Relaxed surfaces of PdTe2 (P-3m1)

Miller indices refer to the conventional cell with roughly a = 4.0 Å, c = 5.2 Å. A slab's termination, or an adsorbate's site, needn't be the most stable one. Unless it was free, the lattice is the bulk crystal's, which may come from another functional.

A (0001) slab (2 Pd and 4 Te atoms), relaxed in r2SCAN:
6
Lattice="4.0705 0 0 -2.0352 3.5251 0 0 0 22.2558" pbc="T T F"
Te 2.035 1.175 7.136
Pd 0 0 8.507
Te 0 2.35 9.844
Te 2.035 1.175 12.412
Pd 0 0 13.749
Te 0 2.35 15.12

A (0001) slab with O added as an adsorbate (1 O, 6 Pd and 12 Te atoms), relaxed in r2SCAN with the first 9 atoms held:
19
Lattice="0 7.0503 0 -6.1057 3.5251 0 0 0 22.2558" pbc="T T F"
Te -2.035 1.175 5.886
Te -4.07 4.7 5.886
Te 0 4.7 5.886
Pd 0 0 7.257
Pd -2.035 3.525 7.257
Pd -4.07 7.05 7.257
Te -4.07 2.35 8.594
Te 0 2.35 8.594
Te -2.035 5.875 8.594
Te -1.848 1.067 10.933
Te -3.91 4.725 11.341
Te -6.047 8.074 11.341
Pd -6.044 3.489 12.478
Pd -1.996 3.357 12.572
Pd -3.905 7.1 12.572
Te -4.061 2.345 13.883
Te -0.265 2.079 14.076
Te -1.933 6.24 14.076
O -1.533 0.885 15.125

A (0001) slab with O added as an adsorbate (1 O, 6 Pd and 12 Te atoms), relaxed in r2SCAN with the first 9 atoms held:
19
Lattice="0 7.0503 0 -6.1057 3.5251 0 0 0 22.2558" pbc="T T F"
Te -2.035 1.175 5.886
Te -4.07 4.7 5.886
Te 0 4.7 5.886
Pd 0 0 7.257
Pd -2.035 3.525 7.257
Pd -4.07 7.05 7.257
Te -4.07 2.35 8.594
Te 0 2.35 8.594
Te -2.035 5.875 8.594
Te -0.251 4.845 11.025
Te -4.155 4.813 11.264
Te -2.175 8.242 11.264
Pd -2.124 3.592 12.519
Pd -0.102 7.093 12.519
Pd -4.284 7.173 12.46
Te -0.088 2.447 13.852
Te -4.199 9.428 13.852
Te -1.688 5.675 14.157
O -0.286 4.865 15.125

A (0001) slab (6 Pd and 12 Te atoms), relaxed in r2SCAN with the first 9 atoms held:
18
Lattice="0 7.0503 0 -6.1057 3.5251 0 0 0 22.2558" pbc="T T F"
Te -2.035 1.175 5.886
Te -4.07 4.7 5.886
Te 0 4.7 5.886
Pd 0 0 7.257
Pd -2.035 3.525 7.257
Pd -4.07 7.05 7.257
Te -4.07 2.35 8.594
Te 0 2.35 8.594
Te -2.035 5.875 8.594
Te -2.042 1.179 11.2
Te -4.077 4.704 11.199
Te -0.006 4.704 11.199
Pd -0.007 0.004 12.534
Pd -2.043 3.529 12.534
Pd -4.078 7.055 12.534
Te -4.077 2.354 13.906
Te -0.008 2.354 13.906
Te -2.043 5.88 13.906
